Relaxed point defects in Sn2SSe (Pmn21)

Each is one defect in a periodic cell, named by the atoms that it adds and removes. Nearby atoms may have rearranged, and its site needn't be the most stable one. Unless it was free, the lattice is the bulk crystal's, which may come from another functional.

One interstitial Sn atom (S12Se12Sn25, charge +3, atomic moments summing to 0.7 μB), relaxed in r2SCAN+rVV10:
49
Lattice="4.0378 0 -9.0481 12.1134 0 0 0 -11.3424 4.524" pbc="T T T"
Sn 4.081 -1.382 -8.4
Sn 8.205 -1.414 -8.357
Se 7.854 -4.473 -7.109
Se 12.056 -4.409 -7.057
Se 3.987 -4.403 -6.861
S 10.195 -1.228 -6.656
S 14.136 -1.194 -6.706
S 6.308 -1.153 -6.446
Sn 9.955 -4.639 -5.536
Sn 14.067 -4.218 -4.979
Sn 6.011 -4.25 -4.93
Se 10.008 -7.143 -4.748
Se 6.057 -6.96 -4.658
Se 14.059 -6.97 -4.721
S 12.093 -10.17 -4.394
S 8.149 -10.192 -4.336
Sn 7.679 -1.116 -4.253
S 4.177 -10.106 -4.167
Sn 4.022 -1.399 -3.985
Sn 12.466 -1.248 -3.953
Sn 9.893 -2.77 -3.398
Sn 8.098 -7.262 -2.768
Sn 12.091 -7.265 -2.823
Sn 4.018 -7.114 -2.788
Se 3.908 -4.343 -2.471
Se 11.988 -4.487 -2.355
Se 8.08 -4.46 -2.28
S 6.051 -1.214 -2.297
S 2.182 -1.149 -2.127
Sn 14.132 -9.904 -1.701
Sn 6.012 -9.809 -1.664
Sn 10.157 -9.987 -1.648
S 10.578 -1.117 -1.57
Sn 1.945 -4.131 -0.515
Sn 5.923 -4.111 -0.502
Se 1.894 -6.924 -0.258
Se 6.003 -6.9 -0.256
Sn 10.12 -4.39 -0.222
Se 10.094 -7.062 -0.127
S 4.027 -10.126 0.045
S 12.193 -10.122 0.13
S 8.175 -10.045 0.195
Sn 8.13 -1.41 0.545
Sn 3.956 -7.331 1.534
Sn 8.052 -7.234 1.677
Sn 12.169 -7.19 1.783
Sn 6.034 -9.947 2.88
Sn 2.054 -9.894 3.035
Sn 10.135 -9.836 3.064

One interstitial Sn atom (S12Se12Sn25, charge +1, atomic moments summing to 0.6 μB), loosely relaxed in r2SCAN+rVV10:
49
Lattice="4.0378 0 -9.0481 12.1134 0 0 0 -11.3424 4.524" pbc="T T T"
Sn 12.301 -1.596 -8.41
Sn 4.116 -1.454 -8.432
Sn 8.093 -1.426 -8.412
Se 3.939 -4.408 -6.971
Se 7.966 -4.284 -6.99
Se 12.071 -4.384 -6.947
S 10.247 -1.133 -6.785
S 14.284 -1.268 -6.621
S 6.096 -1.226 -6.626
Sn 10.049 -3.869 -5.145
Sn 5.977 -4.167 -5.046
Sn 14.102 -4.224 -5.018
Se 9.944 -6.7 -4.822
Se 14.123 -6.975 -4.662
Se 5.999 -6.929 -4.728
S 4.118 -10.191 -4.401
S 12.714 -10.393 -4.248
S 7.749 -10.196 -4.113
Sn 10.329 -9.349 -4.121
Sn 4.002 -1.568 -3.963
Sn 8.085 -1.386 -3.874
Sn 12.239 -1.428 -3.917
Sn 8.02 -6.991 -2.775
Sn 4.071 -7.165 -2.741
Sn 12.242 -6.999 -2.649
Se 3.973 -4.401 -2.375
Se 7.984 -4.294 -2.432
Se 12.001 -4.304 -2.441
S 2.094 -1.197 -2.156
S 6.059 -1.206 -2.171
S 10.211 -1.17 -2.242
Sn 5.982 -9.97 -1.767
Sn 14.117 -9.986 -1.769
Sn 10.046 -9.998 -1.175
Sn 5.99 -4.186 -0.456
Sn 10.03 -4.193 -0.505
Sn 1.962 -4.13 -0.522
Se 1.959 -6.92 -0.264
Se 10.038 -6.991 -0.212
Se 6.013 -6.935 -0.15
S 3.987 -10.309 0.089
S 12.293 -10.17 0.137
S 7.749 -10.08 0.427
Sn 12.143 -7.148 1.703
Sn 4.062 -7.069 1.819
Sn 8.086 -7.144 1.765
Sn 5.746 -10.022 2.063
Sn 10.261 -9.955 2.842
Sn 2.056 -9.926 2.913

S in place of one Sn atom (S13Se12Sn23, charge +2), loosely relaxed in r2SCAN+rVV10:
48
Lattice="4.0378 0 -9.0481 12.1134 0 0 0 -11.3424 4.524" pbc="T T T"
Sn 4.161 -1.418 -8.38
Sn 12.204 -1.358 -8.396
Sn 8.177 -1.425 -8.338
Se 16.061 -4.463 -7.127
Se 11.872 -4.252 -7.099
Se 7.968 -4.429 -6.992
S 6.185 -1.253 -6.578
S 14.272 -1.273 -6.623
S 10.222 -1.222 -6.606
Sn 14.027 -4.027 -5.286
Se 13.737 -7.001 -5.194
Sn 5.928 -3.924 -5.244
Sn 9.943 -4.175 -5.019
Se 9.96 -6.981 -4.757
Se 5.831 -6.928 -4.664
S 8.142 -10.179 -4.283
S 12.202 -10.145 -4.321
S 4.117 -10.169 -4.227
Sn 4.122 -1.358 -3.842
Sn 8.19 -1.402 -3.825
Sn 12.239 -1.443 -3.849
S 4.222 -6.763 -3.087
Sn 12.113 -7.206 -2.96
Sn 8.016 -7.209 -2.809
Se 3.888 -4.559 -2.647
Se 7.925 -4.438 -2.512
Se 12.024 -4.45 -2.499
S 6.171 -1.28 -2.061
S 10.249 -1.308 -2.077
S 2.155 -1.24 -2.089
Sn 14.203 -9.955 -1.577
Sn 10.148 -9.968 -1.494
Sn 6.123 -9.923 -1.476
Sn 5.93 -4.084 -0.669
Sn 10.004 -4.075 -0.679
Sn 1.87 -4.29 -0.515
Se 2.048 -7.034 -0.293
Se 9.982 -6.983 -0.221
Se 6.073 -7.025 -0.005
S 12.215 -10.195 0.197
S 4.113 -10.164 0.251
S 8.177 -10.152 0.331
Sn 12.165 -7.289 1.617
Sn 3.985 -7.18 1.748
Sn 8.156 -6.825 1.652
Sn 6.078 -9.984 2.993
Sn 10.192 -10.011 2.983
Sn 2.049 -9.985 3.051

Se in place of one Sn atom (S12Se13Sn23, charge +2), relaxed in r2SCAN+rVV10:
48
Lattice="4.0378 0 -9.0481 12.1134 0 0 0 -11.3424 4.524" pbc="T T T"
Sn 12.218 -1.361 -8.383
Sn 4.182 -1.411 -8.35
Sn 8.193 -1.423 -8.319
Se 16.036 -4.457 -7.142
Se 11.869 -4.283 -7.115
Se 7.96 -4.413 -7.01
S 14.284 -1.274 -6.605
S 10.238 -1.228 -6.589
S 6.206 -1.262 -6.546
Sn 14.007 -4.02 -5.302
Se 13.776 -7 -5.159
Sn 5.917 -3.965 -5.25
Sn 9.945 -4.163 -5.048
Se 5.863 -6.957 -4.753
Se 9.961 -6.974 -4.772
S 8.162 -10.173 -4.271
S 12.217 -10.142 -4.302
S 4.137 -10.157 -4.202
Sn 4.138 -1.361 -3.835
Sn 8.206 -1.408 -3.81
Sn 12.247 -1.445 -3.826
Se 4.125 -6.835 -3.101
Sn 12.099 -7.197 -2.958
Sn 8.024 -7.214 -2.832
Se 3.843 -4.479 -2.636
Se 7.905 -4.439 -2.536
Se 12.004 -4.438 -2.511
S 2.172 -1.254 -2.073
S 6.186 -1.278 -2.05
S 10.264 -1.305 -2.051
Sn 14.209 -9.958 -1.553
Sn 10.16 -9.971 -1.484
Sn 6.144 -9.931 -1.45
Sn 5.928 -4.069 -0.683
Sn 9.987 -4.091 -0.682
Sn 1.843 -4.243 -0.531
Se 2.029 -7.01 -0.313
Se 9.961 -6.981 -0.254
Se 6.035 -7.016 -0.06
S 12.229 -10.189 0.214
S 4.121 -10.158 0.271
S 8.201 -10.154 0.349
Sn 12.136 -7.284 1.575
Sn 8.13 -6.891 1.648
Sn 3.974 -7.16 1.722
Sn 6.099 -9.978 3.008
Sn 10.204 -10.01 3
Sn 2.066 -9.99 3.061

Se in place of one Sn atom (S12Se13Sn23, charge +1, atomic moments summing to 0.7 μB), relaxed in r2SCAN+rVV10:
48
Lattice="4.0378 0 -9.0481 12.1134 0 0 0 -11.3424 4.524" pbc="T T T"
Sn 4.165 -1.407 -8.372
Sn 8.203 -1.425 -8.361
Sn 12.228 -1.412 -8.373
Se 11.913 -4.389 -7.069
Se 16.022 -4.426 -7.103
Se 7.942 -4.391 -7.01
S 6.199 -1.239 -6.586
S 10.236 -1.221 -6.611
S 14.28 -1.235 -6.624
Sn 13.99 -4.183 -5.185
Sn 5.909 -3.938 -5.236
Sn 9.978 -4.168 -5.08
Se 13.837 -6.959 -5.031
Se 9.948 -6.955 -4.752
Se 5.914 -6.93 -4.744
S 8.159 -10.164 -4.3
S 12.213 -10.16 -4.32
S 4.134 -10.15 -4.245
Sn 12.245 -1.44 -3.859
Sn 4.142 -1.353 -3.845
Sn 8.204 -1.41 -3.823
Se 4.249 -6.85 -3.034
Sn 12.098 -7.192 -2.937
Sn 8.039 -7.178 -2.807
Se 3.907 -4.507 -2.569
Se 7.906 -4.413 -2.482
Se 11.984 -4.418 -2.492
S 10.26 -1.253 -2.084
S 2.164 -1.236 -2.093
S 6.185 -1.225 -2.084
Sn 14.201 -9.938 -1.606
Sn 10.165 -9.951 -1.533
Sn 6.138 -9.913 -1.504
Sn 5.966 -4.164 -0.552
Sn 9.969 -4.135 -0.62
Sn 1.838 -4.245 -0.53
Se 1.973 -6.993 -0.305
Se 9.971 -6.956 -0.244
Se 5.946 -6.958 -0.129
S 12.223 -10.18 0.172
S 4.123 -10.141 0.223
S 8.183 -10.162 0.258
Sn 12.089 -7.24 1.605
Sn 3.963 -7.151 1.682
Sn 8.057 -7.145 1.693
Sn 2.074 -9.972 3.026
Sn 6.117 -9.951 2.982
Sn 10.189 -9.977 2.995

Sn in place of one S atom (S11Se12Sn25, charge -2), relaxed in r2SCAN+rVV10:
48
Lattice="4.0378 0 -9.0481 12.1134 0 0 0 -11.3424 4.524" pbc="T T T"
Sn 4.075 -1.452 -8.455
Sn 8.172 -1.457 -8.435
Sn 12.139 -1.424 -8.438
Se 8.003 -4.42 -6.964
Se 12 -4.386 -6.974
Se 3.973 -4.422 -6.881
S 6.171 -1.3 -6.734
S 14.144 -1.253 -6.693
S 10.177 -1.172 -6.657
Sn 10.019 -4.174 -5.073
Sn 6.049 -4.131 -5.017
Sn 14.048 -4.139 -5.012
Se 6.088 -6.866 -4.717
Se 10.045 -6.936 -4.711
Se 14.022 -6.867 -4.73
S 8.189 -10.203 -4.391
S 12.065 -10.182 -4.419
Sn 4.055 -9.945 -4.253
Sn 4.111 -1.456 -3.933
Sn 8.152 -1.377 -3.924
Sn 12.171 -1.399 -3.885
Sn 4.045 -7.184 -2.883
Sn 8.1 -7.15 -2.758
Sn 12.091 -7.191 -2.794
Se 3.933 -4.272 -2.458
Se 8.029 -4.384 -2.365
Se 12.028 -4.412 -2.384
S 2.151 -1.158 -2.19
S 6.129 -1.181 -2.201
S 10.145 -1.191 -2.159
Sn 6.021 -10.042 -1.82
Sn 14.152 -10 -1.717
Sn 10.097 -9.914 -1.513
Sn 5.984 -4.237 -0.505
Sn 1.959 -4.13 -0.499
Sn 10.082 -4.135 -0.449
Se 6.015 -6.991 -0.281
Se 1.948 -6.917 -0.183
Se 10.1 -6.931 -0.123
S 4.077 -10.159 -0.046
S 8.116 -10.162 0.176
S 12.131 -10.19 0.216
Sn 4.023 -7.305 1.642
Sn 8.092 -7.214 1.726
Sn 12.162 -7.182 1.799
Sn 9.979 -9.913 2.803
Sn 2.155 -9.905 2.86
Sn 6.058 -9.946 2.896

Sn in place of one S atom (S11Se12Sn25, charge -1, atomic moments summing to 0.6 μB), loosely relaxed in r2SCAN+rVV10:
48
Lattice="4.0378 0 -9.0481 12.1134 0 0 0 -11.3424 4.524" pbc="T T T"
Sn 8.178 -1.455 -8.444
Sn 12.146 -1.421 -8.449
Sn 4.088 -1.491 -8.285
Se 8 -4.403 -6.978
Se 12.017 -4.376 -6.987
Se 3.973 -4.418 -6.899
S 6.191 -1.3 -6.687
S 10.176 -1.175 -6.679
S 14.124 -1.254 -6.644
Sn 10.034 -4.173 -5.083
Sn 6.044 -4.153 -5.035
Sn 14.046 -4.147 -5.035
Se 6.057 -6.903 -4.708
Se 10.053 -6.935 -4.726
Se 14.043 -6.88 -4.735
S 8.18 -10.193 -4.367
S 12.067 -10.164 -4.397
Sn 4.054 -9.981 -4.31
Sn 4.109 -1.447 -3.919
Sn 8.16 -1.372 -3.906
Sn 12.158 -1.385 -3.88
Sn 8.111 -7.161 -2.785
Sn 12.095 -7.166 -2.809
Sn 4.038 -7.116 -2.833
Se 3.952 -4.331 -2.457
Se 8.033 -4.392 -2.387
Se 12.03 -4.396 -2.403
S 6.132 -1.18 -2.183
S 2.149 -1.145 -2.195
S 10.147 -1.128 -2.153
Sn 6.012 -10.055 -1.788
Sn 14.135 -9.999 -1.69
Sn 10.077 -9.923 -1.55
Sn 1.963 -4.176 -0.496
Sn 6.012 -4.248 -0.495
Sn 10.07 -4.156 -0.473
Se 5.994 -7.016 -0.313
Se 1.973 -6.958 -0.192
Se 10.096 -6.935 -0.152
S 4.08 -10.186 -0.016
S 8.07 -10.146 0.137
S 12.133 -10.169 0.176
Sn 4.039 -7.263 1.664
Sn 8.085 -7.214 1.686
Sn 12.153 -7.187 1.765
Sn 9.938 -9.849 2.817
Sn 2.198 -9.894 2.854
Sn 6.053 -9.941 2.92

Sn in place of one Se atom (S12Se11Sn25, charge -2), loosely relaxed in r2SCAN+rVV10:
48
Lattice="4.0378 0 -9.0481 12.1134 0 0 0 -11.3424 4.524" pbc="T T T"
Sn 4.108 -1.496 -8.435
Sn 12.176 -1.442 -8.435
Se 7.972 -4.374 -7.059
Se 12.05 -4.364 -6.967
Se 3.961 -4.402 -6.801
S 6.134 -1.148 -6.753
S 10.146 -1.169 -6.737
S 14.255 -1.18 -6.642
Sn 10.012 -4.161 -5.131
Sn 5.981 -4.3 -4.881
Sn 14.101 -4.258 -4.872
Se 6.06 -7.047 -4.7
Se 14.072 -7.024 -4.672
Se 10.034 -6.926 -4.743
S 4.084 -10.223 -4.453
S 8.122 -10.169 -4.485
S 12.154 -10.166 -4.395
Sn 12.185 -1.444 -3.952
Sn 4.149 -1.523 -3.906
Sn 8.158 -1.419 -3.948
Sn 12.085 -7.157 -2.796
Sn 8.113 -7.148 -2.774
Sn 4.077 -7.132 -2.744
Sn 3.97 -4.208 -2.497
Se 8.046 -4.405 -2.407
Se 11.963 -4.398 -2.441
S 2.088 -1.152 -2.217
S 10.173 -1.204 -2.184
S 6.214 -1.118 -2.187
Sn 6 -9.866 -1.649
Sn 10.105 -9.928 -1.643
Sn 14.173 -9.906 -1.62
Sn 1.92 -4.174 -0.501
Sn 10.04 -4.183 -0.504
Sn 6.011 -4.098 -0.447
Se 1.894 -6.945 -0.168
Se 6.047 -6.913 -0.204
Se 10.069 -6.952 -0.136
S 8.131 -10.179 0.085
S 12.124 -10.188 0.104
S 4.074 -10.103 0.14
Sn 4.085 -1.413 0.548
Sn 4.038 -7.148 1.651
Sn 8.064 -7.103 1.751
Sn 12.107 -7.145 1.803
Sn 2.004 -9.926 2.831
Sn 6.098 -9.896 2.856
Sn 10.111 -9.949 2.9

Sn in place of one Se atom (S12Se11Sn25, charge -1, atomic moments summing to 0.6 μB), relaxed in r2SCAN+rVV10:
48
Lattice="4.0378 0 -9.0481 12.1134 0 0 0 -11.3424 4.524" pbc="T T T"
Sn 8.116 -1.421 -8.477
Sn 4.087 -1.473 -8.409
Sn 12.179 -1.442 -8.41
Se 7.979 -4.357 -6.969
Se 12.074 -4.363 -6.954
Se 3.961 -4.395 -6.84
S 6.114 -1.184 -6.712
S 10.149 -1.182 -6.723
S 14.242 -1.188 -6.619
Sn 10.046 -4.15 -5.101
Sn 5.994 -4.324 -4.932
Sn 14.094 -4.283 -4.897
Se 6.066 -7.057 -4.731
Se 14.071 -7.03 -4.703
Se 10.055 -6.918 -4.726
S 4.072 -10.223 -4.427
S 8.107 -10.172 -4.442
S 12.156 -10.169 -4.377
Sn 12.169 -1.419 -3.959
Sn 4.117 -1.436 -3.89
Sn 8.143 -1.408 -3.947
Sn 4.082 -7.208 -2.833
Sn 8.112 -7.16 -2.789
Sn 12.101 -7.155 -2.792
Sn 3.974 -4.284 -2.48
Se 8.054 -4.399 -2.434
Se 11.981 -4.386 -2.439
S 2.078 -1.151 -2.203
S 10.163 -1.195 -2.193
S 6.185 -1.125 -2.175
Sn 6.011 -9.914 -1.654
Sn 10.096 -9.937 -1.643
Sn 14.162 -9.916 -1.634
Sn 10.036 -4.19 -0.503
Sn 1.864 -4.118 -0.519
Sn 6.079 -4.088 -0.494
Se 10.065 -6.953 -0.166
Se 1.95 -6.901 -0.189
Se 6.043 -6.884 -0.209
S 8.111 -10.171 0.09
S 12.128 -10.169 0.099
S 4.069 -10.132 0.134
Sn 4.061 -7.115 1.672
Sn 8.066 -7.111 1.727
Sn 12.125 -7.14 1.749
Sn 10.1 -9.956 2.899
Sn 2.005 -9.926 2.861
Sn 6.088 -9.898 2.9
